Relaxed point defects in Bi3InTe6 (R3m)

Each is one defect in a periodic cell, named by the atoms that it adds and removes. Nearby atoms may have rearranged, and its site needn't be the most stable one. Unless it was free, the lattice is the bulk crystal's, which may come from another functional.

Br in place of one Te atom (Bi21BrIn7Te41, charge +1), relaxed in r2SCAN+rVV10:
70
Lattice="-8.7101 -7.5431 0 2.1775 -11.3147 0 0 -2.5144 20.7242" pbc="T T T"
Bi -4.33 -15.067 -0.001
Bi -0.04 -7.526 -0.001
Bi -0.013 -0.044 0.015
Te -6.55 -13.806 1.708
Te -2.203 -13.838 1.696
Te -4.364 -10.045 1.71
Te -0.036 -10.048 1.706
Te -6.531 -6.274 1.721
Te -2.159 -6.276 1.708
Te -0.02 -2.487 1.717
Te -6.502 -16.36 4.619
Te -4.321 -12.589 4.627
Te 0.027 -12.597 4.627
Te -6.498 -8.817 4.627
Te -2.149 -8.817 4.628
Te -4.317 -5.052 4.63
Te 0.03 -5.041 4.634
Bi -6.512 -18.858 6.36
Bi -4.336 -15.086 6.369
Bi -6.512 -11.314 6.373
Bi -2.158 -11.315 6.37
Bi -4.334 -7.542 6.374
Bi 0.019 -7.548 6.368
Bi -2.159 -3.773 6.38
Te -4.334 -17.599 8.403
Te -6.511 -13.831 8.405
Te -2.167 -13.83 8.409
Te -4.335 -10.067 8.417
Te 0.015 -10.061 8.404
Te -2.157 -6.293 8.412
Te 0.02 -2.513 8.405
Bi -6.533 -16.348 10.469
Bi -2.169 -16.34 10.48
Bi -4.35 -12.572 10.489
Bi 0.014 -12.57 10.475
Bi -6.53 -8.786 10.47
Bi -2.177 -8.8 10.482
Bi 0.007 -5.027 10.478
Te -6.534 -18.844 12.212
Te -4.366 -15.099 12.215
Te -6.543 -11.28 12.209
Te -2.161 -11.308 12.212
Te -4.367 -7.524 12.217
Te 0.002 -7.539 12.213
Te -2.168 -3.751 12.216
Te -2.269 -13.898 15.189
Te -6.562 -13.736 15.194
Te -4.312 -10.072 15.205
Te -2.205 -6.275 15.217
Te 0.027 -10.067 15.32
Te -0.033 -2.451 15.319
Te -4.436 -17.668 15.355
In -6.546 -16.182 16.638
In -0.157 -12.63 16.632
In -2.199 -16.375 16.704
In -4.362 -12.56 16.694
In -6.451 -8.899 16.699
In -2.177 -8.763 16.67
In -0.052 -5.011 16.678
Te -4.387 -15.096 18.606
Te 0.006 -15.086 18.598
Te -2.14 -11.362 18.595
Te -6.516 -11.275 18.612
Te -4.332 -7.558 18.613
Te 0.046 -7.548 18.589
Br -6.536 -18.889 18.761
Bi -6.526 -13.843 20.701
Bi -2.195 -13.803 20.681
Bi -4.383 -10.063 20.714
Bi -2.187 -6.291 20.693

Br in place of one Te atom (Bi21BrIn7Te41, charge -1), relaxed in r2SCAN+rVV10:
70
Lattice="-8.7101 -7.5431 0 2.1775 -11.3147 0 0 -2.5144 20.7242" pbc="T T T"
Te -2.213 -13.866 1.666
Te -6.567 -13.846 1.69
Te -4.362 -10.1 1.688
Te -0.021 -10.07 1.672
Te -6.543 -6.329 1.676
Te -2.166 -6.295 1.679
Te -0.046 -2.512 1.663
Te -6.507 -16.371 4.644
Te -4.329 -12.6 4.647
Te -6.502 -8.829 4.647
Te -2.149 -8.829 4.646
Te 0.026 -12.601 4.653
Te -4.322 -5.06 4.653
Te 0.024 -5.045 4.653
Bi -6.505 -18.863 6.388
Bi -4.334 -15.091 6.393
Bi -6.513 -11.32 6.397
Bi -2.159 -11.324 6.393
Bi -4.333 -7.55 6.394
Bi 0.016 -7.552 6.39
Bi -2.157 -3.776 6.404
Te -4.33 -17.606 8.43
Te -6.509 -13.835 8.434
Te -2.166 -13.837 8.441
Te -4.334 -10.072 8.443
Te 0.014 -10.064 8.429
Te -2.162 -6.3 8.441
Te 0.022 -2.523 8.432
Bi -6.525 -16.346 10.498
Bi -2.167 -16.336 10.514
Bi -4.348 -12.569 10.52
Bi 0.018 -12.568 10.501
Bi -6.524 -8.782 10.505
Bi -2.17 -8.799 10.511
Bi 0.01 -5.027 10.504
Te -6.528 -18.843 12.236
Te -4.363 -15.092 12.239
Te -6.543 -11.28 12.233
Te -2.155 -11.309 12.232
Te -4.356 -7.518 12.244
Te 0.012 -7.539 12.233
Te -2.161 -3.748 12.237
Te -2.222 -13.838 15.159
Te -6.53 -13.676 15.188
Te -4.269 -10.01 15.165
Te -2.148 -6.211 15.188
Te -4.424 -17.603 15.309
Te 0.093 -10.001 15.284
Te 0.01 -2.395 15.313
In -6.498 -16.11 16.64
In -0.105 -12.546 16.607
In -2.167 -16.321 16.667
In -4.298 -12.481 16.667
In -6.396 -8.837 16.67
In -2.123 -8.684 16.656
In -0.009 -4.929 16.699
Te -4.394 -15.137 18.614
Te -0.013 -15.144 18.59
Te -2.127 -11.412 18.578
Te -6.521 -11.338 18.606
Te -4.383 -7.627 18.606
Te 0.042 -7.589 18.593
Br -6.559 -18.9 18.738
Bi -2.201 -6.259 20.647
Bi -4.328 -17.566 20.689
Bi -6.509 -13.834 20.659
Bi -2.175 -13.778 20.651
Bi -4.379 -10.049 20.686
Bi -0.047 -10.009 20.701
Bi -0.013 -2.559 20.7

Br in place of one Te atom (Bi21BrIn7Te41, atomic moments summing to 0.6 μB), relaxed in r2SCAN+rVV10:
70
Lattice="-8.7101 -7.5431 0 2.1775 -11.3147 0 0 -2.5144 20.7242" pbc="T T T"
Te -2.202 -13.856 1.675
Te -6.561 -13.819 1.7
Te -4.36 -10.071 1.695
Te -0.03 -10.057 1.684
Te -6.537 -6.298 1.691
Te -2.167 -6.285 1.688
Te -0.038 -2.5 1.682
Te -6.502 -16.363 4.62
Te -4.321 -12.595 4.624
Te 0.028 -12.598 4.627
Te -6.499 -8.82 4.625
Te -2.146 -8.824 4.627
Te -4.317 -5.053 4.63
Te 0.027 -5.043 4.635
Bi -6.508 -18.859 6.362
Bi -4.333 -15.088 6.37
Bi -6.51 -11.317 6.373
Bi -2.158 -11.32 6.371
Bi -4.332 -7.545 6.372
Bi 0.018 -7.549 6.369
Bi -2.157 -3.773 6.381
Te -4.332 -17.602 8.405
Te -6.51 -13.831 8.407
Te -2.166 -13.833 8.416
Te -4.334 -10.067 8.418
Te 0.016 -10.061 8.407
Te -2.159 -6.296 8.416
Te 0.023 -2.517 8.406
Bi -6.529 -16.346 10.471
Bi -2.167 -16.341 10.486
Bi -4.348 -12.572 10.492
Bi 0.018 -12.572 10.476
Bi -6.527 -8.786 10.478
Bi -2.173 -8.8 10.486
Bi 0.008 -5.027 10.479
Te -6.532 -18.839 12.213
Te -4.364 -15.097 12.215
Te -6.542 -11.283 12.213
Te -2.155 -11.311 12.21
Te -4.363 -7.525 12.222
Te 0.007 -7.539 12.214
Te -2.164 -3.752 12.218
Te -2.246 -13.89 15.17
Te -6.545 -13.729 15.182
Te -4.28 -10.074 15.176
Te -2.179 -6.262 15.199
Te -4.429 -17.653 15.341
Te 0.061 -10.059 15.295
Te -0.012 -2.444 15.306
In -6.533 -16.169 16.634
In -0.135 -12.615 16.614
In -2.179 -16.366 16.693
In -4.334 -12.557 16.689
In -6.413 -8.902 16.658
In -2.148 -8.745 16.665
In -0.028 -4.991 16.676
Te -4.39 -15.11 18.606
Te 0.006 -15.113 18.588
Te -2.132 -11.387 18.588
Te -6.523 -11.302 18.599
Te -4.361 -7.593 18.612
Te 0.05 -7.577 18.584
Br -6.559 -18.882 18.758
Bi -4.329 -17.577 20.702
Bi -6.517 -13.84 20.68
Bi -2.188 -13.793 20.659
Bi -4.378 -10.056 20.692
Bi -0.043 -10.027 20.709
Bi -2.197 -6.285 20.663
Bi -0.017 -2.557 20.717

Br in place of one Te atom (Bi21BrIn7Te41, charge +1), relaxed in HSE06:
70
Lattice="-8.7101 -7.5431 0 2.1775 -11.3147 0 0 -2.5144 20.7242" pbc="T T T"
Bi -4.326 -15.065 0.002
Bi -0.053 -7.518 0.005
Bi -0.022 -0.051 0.014
Te -6.546 -13.799 1.674
Te -2.203 -13.848 1.664
Te -4.361 -10.042 1.674
Te -0.034 -10.049 1.677
Te -6.535 -6.282 1.687
Te -2.166 -6.27 1.686
Te -0.019 -2.491 1.686
Te -6.496 -16.355 4.659
Te -4.319 -12.586 4.663
Te 0.034 -12.591 4.669
Te -6.494 -8.817 4.664
Te -2.144 -8.815 4.667
Te -4.315 -5.053 4.675
Te 0.037 -5.04 4.671
Bi -6.506 -18.857 6.372
Bi -4.331 -15.083 6.38
Bi -6.508 -11.314 6.383
Bi -2.155 -11.314 6.38
Bi -4.33 -7.544 6.385
Bi 0.024 -7.545 6.378
Bi -2.154 -3.773 6.387
Te -4.332 -17.6 8.395
Te -6.507 -13.83 8.396
Te -2.163 -13.831 8.397
Te -4.331 -10.069 8.407
Te 0.019 -10.058 8.393
Te -2.154 -6.292 8.403
Te 0.024 -2.517 8.395
Bi -6.527 -16.347 10.441
Bi -2.167 -16.342 10.448
Bi 0.013 -12.571 10.444
Bi -6.525 -8.794 10.441
Bi -2.169 -8.804 10.45
Bi 0.013 -5.028 10.448
Bi -4.346 -12.573 10.454
Te -6.532 -18.847 12.143
Te -4.361 -15.089 12.149
Te -6.531 -11.293 12.148
Te -4.358 -7.529 12.147
Te 0.004 -7.536 12.148
Te -2.168 -11.309 12.151
Te -2.169 -3.756 12.15
Te -2.281 -13.902 15.233
Te -6.573 -13.72 15.231
Te -4.302 -10.079 15.238
Te -2.217 -6.28 15.255
Te -4.442 -17.666 15.42
Te 0.014 -10.068 15.369
Te -0.041 -2.459 15.371
In -2.206 -16.375 16.724
In -6.562 -16.172 16.66
In -4.373 -12.558 16.715
In -0.17 -12.633 16.654
In -6.448 -8.905 16.7
In -2.186 -8.76 16.697
In -0.071 -5.012 16.703
Te -4.388 -15.095 18.622
Te 0.009 -15.088 18.622
Te -2.14 -11.374 18.62
Te -6.506 -11.263 18.627
Te -4.332 -7.554 18.625
Te 0.049 -7.545 18.616
Br -6.528 -18.888 18.791
Bi -6.528 -13.84 20.7
Bi -2.195 -13.799 20.686
Bi -4.394 -10.059 20.712
Bi -2.195 -6.29 20.695

Br in place of one Te atom (Bi21BrIn7Te41, atomic moments summing to 0.6 μB), relaxed in HSE06:
70
Lattice="-8.7101 -7.5431 0 2.1775 -11.3147 0 0 -2.5144 20.7242" pbc="T T T"
Te -2.203 -13.872 1.648
Te -6.559 -13.822 1.662
Te -4.356 -10.078 1.662
Te -0.027 -10.065 1.655
Te -6.538 -6.315 1.666
Te -2.177 -6.285 1.669
Te -0.041 -2.51 1.652
Te -6.496 -16.36 4.656
Te -4.318 -12.591 4.659
Te 0.036 -12.593 4.67
Te -6.494 -8.822 4.659
Te -2.142 -8.819 4.665
Te -4.315 -5.054 4.673
Te 0.036 -5.042 4.67
Bi -6.502 -18.858 6.371
Bi -4.329 -15.085 6.378
Bi -6.505 -11.317 6.38
Bi -2.155 -11.318 6.378
Bi -4.329 -7.547 6.381
Bi 0.024 -7.546 6.376
Bi -2.151 -3.774 6.385
Te -4.33 -17.602 8.396
Te -6.505 -13.833 8.398
Te -2.163 -13.835 8.402
Te -4.33 -10.07 8.406
Te 0.02 -10.06 8.395
Te -2.154 -6.295 8.405
Te 0.027 -2.52 8.396
Bi -6.524 -16.347 10.445
Bi 0.015 -12.572 10.446
Bi -6.521 -8.794 10.447
Bi 0.015 -5.029 10.45
Bi -2.165 -16.342 10.454
Bi -4.343 -12.572 10.457
Bi -2.165 -8.804 10.453
Te -6.528 -18.848 12.148
Te -4.359 -15.087 12.154
Te -6.53 -11.295 12.152
Te -2.165 -11.311 12.158
Te -4.353 -7.53 12.154
Te 0.007 -7.537 12.152
Te -2.164 -3.758 12.154
Te -2.256 -13.879 15.2
Te -6.558 -13.708 15.226
Te -4.277 -10.062 15.212
Te -2.181 -6.251 15.231
Te 0.045 -10.05 15.342
Te -4.436 -17.644 15.401
Te -0.021 -2.438 15.361
In -0.151 -12.608 16.634
In -2.185 -16.355 16.705
In -6.547 -16.155 16.66
In -4.343 -12.541 16.704
In -6.417 -8.895 16.676
In -2.158 -8.728 16.685
In -0.046 -4.982 16.707
Te -4.393 -15.123 18.625
Te 0.007 -15.129 18.612
Te -2.13 -11.412 18.609
Te -6.514 -11.309 18.619
Te -4.368 -7.604 18.628
Te 0.05 -7.577 18.611
Br -6.546 -18.891 18.783
Bi -4.321 -17.576 20.704
Bi -6.515 -13.84 20.677
Bi -2.187 -13.789 20.665
Bi -4.393 -10.055 20.693
Bi -0.054 -10.018 20.714
Bi -2.207 -6.281 20.667
Bi -0.021 -2.567 20.717

Br in place of one Te atom (Bi21BrIn7Te41, charge -1), relaxed in HSE06:
70
Lattice="-8.7101 -7.5431 0 2.1775 -11.3147 0 0 -2.5144 20.7242" pbc="T T T"
Bi -4.403 -7.52 -0.002
Bi -0.04 -7.484 0.011
Bi -0.023 -0.063 0.013
Te -6.556 -13.862 1.687
Te -2.214 -13.904 1.661
Te -4.339 -10.119 1.678
Te -0.01 -10.108 1.671
Te -6.551 -6.37 1.686
Te -2.163 -6.316 1.685
Te -0.05 -2.546 1.652
Te -6.493 -16.371 4.659
Te -4.313 -12.6 4.665
Te 0.035 -12.6 4.67
Te -6.492 -8.835 4.66
Te -2.14 -8.83 4.663
Te -4.311 -5.061 4.671
Te 0.04 -5.048 4.67
Bi -6.497 -18.864 6.374
Bi -4.322 -15.088 6.383
Bi -6.502 -11.317 6.386
Bi -2.15 -11.321 6.386
Bi 0.025 -7.554 6.378
Bi -4.327 -7.548 6.384
Bi -2.144 -3.775 6.388
Te -4.327 -17.609 8.4
Te -6.5 -13.836 8.4
Te -2.156 -13.839 8.407
Te -4.326 -10.067 8.41
Te 0.03 -10.066 8.398
Te -2.152 -6.299 8.407
Te 0.03 -2.523 8.399
Bi -6.52 -16.342 10.453
Bi -4.337 -12.57 10.463
Bi 0.024 -12.572 10.457
Bi -6.515 -8.791 10.457
Bi -2.158 -8.804 10.457
Bi -4.338 -5.028 10.461
Bi 0.017 -5.027 10.455
Te -6.521 -18.843 12.159
Te -4.353 -15.086 12.16
Te -6.532 -11.289 12.16
Te -2.153 -11.309 12.161
Te -4.344 -7.524 12.163
Te 0.013 -7.533 12.158
Te -2.159 -3.752 12.165
Te -2.256 -13.802 15.197
Te -4.277 -9.975 15.214
Te -2.161 -6.158 15.246
Te -6.565 -13.642 15.263
Te 0.058 -9.958 15.332
Te -4.449 -17.556 15.357
Te -0.019 -2.359 15.409
In -0.161 -12.502 16.614
In -2.199 -16.275 16.695
In -6.533 -16.082 16.681
In -4.335 -12.438 16.702
In -6.413 -8.782 16.682
In -2.151 -8.628 16.675
In -0.039 -4.895 16.758
Te -0.005 -15.208 18.63
Te -2.097 -11.473 18.611
Te -6.494 -11.391 18.647
Te -4.389 -7.681 18.632
Te 0.047 -7.635 18.643
Te -4.395 -15.187 18.66
Br -6.545 -18.937 18.785
Bi -4.33 -17.566 20.703
Bi -6.492 -13.832 20.675
Bi -2.165 -13.771 20.677
Bi -2.213 -6.257 20.675
